Orthorhombic CsPtH2 from first principles

This crystal was modelled from FrPdH2 (Cmcm; itself a constructed crystal) by replacing Pd by Pt, then replacing Fr by Cs.

Method
Our DFT code relaxed the cell in r2SCAN, with our DFT code's soft PAW datasets, plane waves to 500 eV, Gaussian smearing of 0.1 eV. A copy was also relaxed with the hybrid HSE06 (our DFT code), PBEsol (our DFT code) and the machine-learned potential PET-MAD-S 1.6.

Computing times, on virtual CPUs of a shared Intel Xeon server
Method | k-points | One run
r2SCAN (our DFT code) | 7×7×7 | 69 s on 1 CPU
r2SCAN (VASP) | 7×7×7 | not given
PBEsol (our DFT code) | 7×7×7 | 42 s on 1 CPU
r2SCAN+D3(BJ) (our DFT code) | 7×7×7 | 35 s on 1 CPU
OFR2 (VASP) | 7×7×7 | not given
HSEsol (our DFT code) | 6×6×6 | 45 s on 6 CPUs
HSE06 (our DFT code) | 6×6×6 | 52 s on 6 CPUs
PET-MAD-S 1.6 | n/a | under 1 s on 1 CPU
One run is the wall time to compute the 8-atom cell from scratch, at fixed geometry with those k-points, plus any analysis of its bands, orbitals and charges, which differs between methods.

HSE06 tends to make a metal's bands too wide and its moments too large, so a GGA is often nearer to measurement. The density of states is a broadened average over interpolated bands, and can be 20% or more from the value at the Fermi level itself. A review of the runs doubts the density of states, as the k-mesh, or the interpolation on it, may be too coarse.

Properties
Formation energy (eV/atom): r2SCAN gives −0.371, HSE06 gives −0.377, PBEsol gives −0.331, PET-MAD-S 1.6 gives −0.348
Volume per atom (Å³): r2SCAN gives 22.25, HSE06 gives 23.08, PBEsol gives 21.58, PET-MAD-S 1.6 gives 22.65
Bulk modulus (GPa): PBEsol gives 19
Density of states at E_F (states/eV per atom): r2SCAN gives 0.10, HSE06 gives 0.17, PBEsol gives 0.13
Shear modulus (GPa): PBEsol gives 7
Debye temperature from elasticity (K): PBEsol gives 125

It has no band gap in r2SCAN. It has none in HSEsol or HSE06 either.

Stability
At 0 K, r2SCAN finds no imaginary vibration at the zone centre, though the hybrid HSEsol in our DFT code finds it unstable, with imaginary vibration at the zone centre (down to 55i cm⁻¹).

Structure
data_CsPtH2
_symmetry_space_group_name_H-M 'Cmcm'
_symmetry_Int_Tables_number 63
_cell_length_a 5.744
_cell_length_b 11.601
_cell_length_c 5.341
_cell_angle_alpha 90
_cell_angle_beta 90
_cell_angle_gamma 90
loop_
_atom_site_label
_atom_site_fract_x
_atom_site_fract_y
_atom_site_fract_z
H1 0 0.4 0.0129
Pt1 0 0.5202 0.25
Cs1 0 0.1457 0.75